Relaxed surfaces of CaB2O4 (Pbcn)

Miller indices refer to the conventional cell with roughly a = 11.6 Å, b = 4.3 Å, c = 6.2 Å. A slab's termination, or an adsorbate's site, needn't be the most stable one. Unless it was free, the lattice is the bulk crystal's, which may come from another functional.

A (310) slab (32 B, 16 Ca and 64 O atoms), relaxed in r2SCAN:
112
Lattice="6.189 0 0 0 17.3142 0 0 0 26.5774" pbc="T T F"
O 1.941 3.474 7.474
O 1.154 12.131 7.474
Ca 1.386 1.539 8.498
B 2.041 4.207 8.537
O 4.278 6.542 8.484
Ca 1.709 10.196 8.498
B 1.054 12.864 8.537
O 5.006 15.199 8.484
B 2.887 6.69 8.609
B 0.208 15.347 8.609
O 2.064 5.6 8.717
O 1.03 14.258 8.717
O 2.431 7.925 8.9
O 0.663 16.582 8.9
O 5.014 4.335 8.959
O 4.27 12.992 8.959
O 5.481 1.998 9.189
O 3.803 10.655 9.189
B 5.003 5.658 9.319
B 4.28 14.315 9.319
B 5.232 3.197 9.712
B 4.051 11.854 9.712
O 1.962 3.474 9.787
O 1.132 12.131 9.787
Ca 4.502 8.552 9.901
Ca 4.782 17.21 9.901
O 2.651 0.741 10.316
O 0.444 9.398 10.316
O 5.561 6.215 10.409
O 3.723 14.872 10.409
O 5.151 3.429 11.111
B 2.264 3.697 11.097
Ca 1.419 6.873 11.136
O 4.133 12.086 11.111
B 0.831 12.354 11.097
Ca 1.676 15.53 11.136
B 2.43 1.225 11.534
B 0.664 9.882 11.534
O 2.509 4.853 11.705
O 0.585 13.51 11.705
O 5.347 1.204 11.86
O 2.236 2.541 11.919
O 3.937 9.862 11.86
O 0.859 11.198 11.919
O 3.545 7.585 11.973
O 5.738 16.242 11.973
B 5.414 2.562 12.168
B 3.87 11.219 12.168
Ca 4.602 5.44 12.509
Ca 4.682 14.097 12.509
B 5.539 0.062 12.639
O 2.351 0.278 12.57
B 3.745 8.719 12.639
O 0.743 8.935 12.57
O 0.511 6.114 13.216
O 2.584 14.771 13.216
O 5.678 3.073 13.361
O 3.605 11.731 13.361
B 2.444 0.469 13.938
B 0.65 9.126 13.938
O 5.446 0.253 14.007
O 3.838 8.91 14.007
Ca 1.587 3.747 14.068
Ca 1.507 12.405 14.068
B 0.775 6.625 14.41
B 2.319 15.283 14.41
O 2.644 1.603 14.604
O 0.451 10.26 14.604
O 3.953 6.647 14.658
O 0.843 7.983 14.717
O 5.33 15.304 14.658
O 2.252 16.64 14.717
O 3.68 4.335 14.873
O 5.604 12.992 14.873
B 3.759 7.963 15.043
B 5.525 16.62 15.043
Ca 4.77 2.315 15.441
Ca 4.513 10.972 15.441
B 3.925 5.49 15.48
O 1.038 5.759 15.466
B 5.358 14.148 15.48
O 2.056 14.416 15.466
O 0.628 2.972 16.169
O 2.467 11.63 16.169
O 3.538 8.447 16.261
O 5.745 17.104 16.261
Ca 1.687 0.635 16.676
Ca 1.408 9.292 16.676
O 4.227 5.714 16.79
O 5.057 14.371 16.79
B 0.957 5.991 16.865
B 2.138 14.648 16.865
B 1.186 3.53 17.259
B 1.909 12.187 17.259
O 0.708 7.19 17.388
O 2.386 15.847 17.388
O 1.175 4.853 17.619
O 1.919 13.51 17.619
O 3.758 1.263 17.677
O 5.526 9.92 17.677
O 4.125 3.587 17.861
O 5.159 12.244 17.861
B 3.302 2.497 17.968
B 4.148 4.981 18.04
B 5.982 11.155 17.968
B 5.135 13.638 18.04
O 1.911 2.646 18.093
Ca 4.803 7.649 18.079
O 1.183 11.303 18.093
Ca 4.48 16.306 18.079
O 4.248 5.714 19.103
O 5.035 14.371 19.103

A (101) slab (16 B, 8 Ca and 32 O atoms), relaxed in r2SCAN:
56
Lattice="4.2841 0 0 0 13.1493 0 0 0 25.989" pbc="T T F"
O 1.579 8.092 7.516
B 2.91 8.397 7.787
O 3.335 9.633 7.94
O 3.714 7.242 7.968
B 0.797 7.308 8.303
O 1.175 3.875 8.65
Ca 3.127 5.109 8.956
Ca 3.305 11.388 9.124
B 0.76 2.824 9.305
O 1.209 6.552 9.338
O 3.652 2.673 9.491
B 2.893 1.572 9.827
O 1.513 1.8 9.917
O 3.331 0.344 10.106
O 1.06 11.235 10.172
B 1.455 10.099 10.763
O 2.836 9.963 10.909
O 0.694 9.054 11.227
O 3.131 5.169 11.253
B 3.598 8.913 11.414
Ca 0.954 0.027 11.587
Ca 1.183 6.563 11.594
B 3.569 4.18 12.009
O 3.165 7.844 12.045
O 0.67 4.079 12.209
B 1.428 3.01 12.661
O 2.814 3.221 12.688
O 3.289 12.738 12.902
O 0.995 1.827 13.087
O 1.47 11.344 13.301
B 2.856 11.555 13.328
O 3.614 10.486 13.78
O 1.119 6.721 13.944
B 0.715 10.385 13.98
Ca 3.331 1.389 14.402
Ca 3.101 8.002 14.395
B 0.686 5.652 14.575
O 1.153 9.396 14.736
O 3.59 5.511 14.762
O 1.448 4.602 15.08
B 2.829 4.467 15.226
O 3.224 3.33 15.817
O 0.953 1.072 15.883
O 2.771 12.765 16.072
B 1.391 12.993 16.162
O 0.632 11.892 16.498
O 3.075 8.013 16.651
B 3.524 11.741 16.684
Ca 0.98 3.177 16.865
Ca 1.157 9.456 17.033
O 3.109 10.69 17.339
B 3.487 7.257 17.686
O 0.949 4.933 18.049
O 0.57 7.323 18.021
B 1.374 6.168 18.202
O 2.705 6.473 18.473

A (110) slab (24 B, 12 Ca and 48 O atoms), relaxed in r2SCAN:
84
Lattice="6.189 0 0 0 12.3674 0 0 0 25.9805" pbc="T T F"
O 4.934 1.031 7.777
O 0.452 2.686 7.79
O 4.35 7.214 7.777
O 2.642 8.869 7.79
B 0.095 1.435 7.966
B 2.999 7.618 7.966
Ca 4.636 3.552 8.248
Ca 4.647 9.736 8.248
O 2.633 4.406 8.378
O 0.461 10.59 8.378
O 0.975 0.577 8.612
O 2.12 6.761 8.612
B 4.146 0.803 8.914
B 5.137 6.987 8.914
B 2.276 5.463 9.059
B 0.819 11.647 9.059
O 5.352 5.644 9.21
O 3.931 11.828 9.21
O 3.708 1.824 9.645
O 5.576 8.008 9.645
Ca 1.595 2.782 9.976
Ca 1.5 8.966 9.976
O 1.965 5.253 10.426
O 1.13 11.437 10.426
O 5.619 3.722 10.476
B 5.486 5.042 10.472
O 3.664 9.906 10.476
B 3.797 11.226 10.472
O 0.547 1.171 11.498
B 2.246 6.063 11.506
O 2.547 7.355 11.498
B 0.848 12.247 11.506
O 5.336 5.887 11.561
O 3.948 12.071 11.561
Ca 4.652 2.122 11.927
Ca 4.631 8.306 11.927
O 2.543 3.073 12.214
O 0.551 9.257 12.214
O 2.162 5.424 12.756
O 0.933 11.608 12.756
B 5.427 5.57 12.929
B 3.857 11.753 12.929
B 2.332 4.077 13.051
B 0.762 10.261 13.051
O 5.256 4.223 13.225
O 4.027 10.406 13.225
O 3.646 0.39 13.766
O 5.638 6.574 13.766
Ca 1.537 1.341 14.054
Ca 1.558 7.525 14.054
O 2.241 3.76 14.419
O 0.853 9.944 14.419
O 5.642 2.292 14.482
B 5.341 3.584 14.474
O 3.642 8.476 14.482
B 3.943 9.767 14.474
B 2.392 4.605 15.509
O 2.525 5.925 15.505
B 0.703 10.789 15.509
O 0.57 12.109 15.505
O 5.059 4.394 15.555
O 4.224 10.577 15.555
Ca 4.594 0.681 16.004
Ca 4.689 6.865 16.004
O 2.481 1.639 16.335
O 0.613 7.823 16.335
O 2.258 4.003 16.771
O 0.837 10.187 16.771
B 5.37 4.184 16.922
B 3.913 10.367 16.922
B 2.043 2.66 17.066
B 1.052 8.844 17.066
O 5.214 2.886 17.369
O 4.07 9.07 17.369
O 5.728 5.241 17.602
O 3.556 11.425 17.602
Ca 1.542 6.095 17.733
Ca 1.553 12.279 17.733
B 6.094 2.029 18.014
B 3.19 8.212 18.014
O 5.737 0.778 18.19
O 1.255 2.433 18.204
O 3.547 6.961 18.19
O 1.839 8.616 18.204

A (010) slab (24 B, 12 Ca and 48 O atoms), relaxed in r2SCAN:
84
Lattice="6.189 0 0 0 11.6017 0 0 0 26.5709" pbc="T T F"
O 1.664 2.554 7.537
O 1.431 9.048 7.537
O 0.36 4.642 7.806
O 2.735 6.96 7.806
B 3.007 2.318 7.906
B 0.088 9.284 7.906
O 3.511 1.101 7.952
O 5.773 10.501 7.952
Ca 1.547 0 8.095
B 0.96 3.569 8.235
Ca 4.642 5.801 8.175
B 2.134 8.032 8.235
O 3.681 3.475 8.364
O 5.602 8.127 8.364
Ca 4.642 0 9.722
O 1.015 3.405 9.669
O 2.079 8.197 9.669
B 3.787 3.61 9.752
B 5.497 7.992 9.752
O 0.532 1.043 9.9
O 2.562 10.558 9.9
O 3.697 4.843 10.242
Ca 1.547 5.801 10.248
O 5.586 6.759 10.242
B 0.781 2.254 10.391
B 2.313 9.348 10.391
O 3.969 2.428 10.465
O 5.314 9.174 10.465
B 3.869 2.214 11.849
O 0.864 2.384 11.79
O 2.23 9.218 11.79
B 5.415 9.388 11.849
O 0.576 4.78 12.149
O 2.519 6.822 12.149
Ca 4.642 5.801 12.195
O 3.638 0.988 12.28
O 5.645 10.614 12.28
Ca 1.547 0 12.365
O 4.035 3.356 12.629
B 0.771 3.534 12.563
B 2.324 8.068 12.563
O 5.249 8.246 12.629
O 0.94 3.356 13.942
O 2.154 8.246 13.942
B 3.865 3.534 14.008
B 5.418 8.068 14.008
Ca 4.642 0 14.206
O 0.544 0.988 14.291
O 2.551 10.614 14.291
O 3.67 4.78 14.422
Ca 1.547 5.801 14.376
O 5.613 6.822 14.422
B 0.774 2.214 14.721
B 2.32 9.388 14.721
O 3.959 2.384 14.781
O 5.325 9.218 14.781
O 0.875 2.428 16.106
O 2.22 9.174 16.106
B 3.876 2.254 16.18
B 5.408 9.348 16.18
O 0.603 4.843 16.329
Ca 4.642 5.801 16.323
O 2.492 6.759 16.329
O 3.627 1.043 16.671
O 5.657 10.558 16.671
Ca 1.547 0 16.849
B 0.692 3.61 16.819
B 2.402 7.992 16.819
O 4.11 3.405 16.902
O 5.174 8.197 16.902
O 0.587 3.475 18.207
O 2.508 8.127 18.207
B 4.055 3.569 18.336
B 5.229 8.032 18.336
Ca 1.547 5.801 18.396
Ca 4.642 0 18.476
O 0.416 1.101 18.619
O 2.678 10.501 18.619
B 6.101 2.318 18.665
B 3.182 9.284 18.665
O 3.454 4.642 18.764
O 5.829 6.96 18.764
O 4.758 2.554 19.034
O 4.525 9.048 19.034
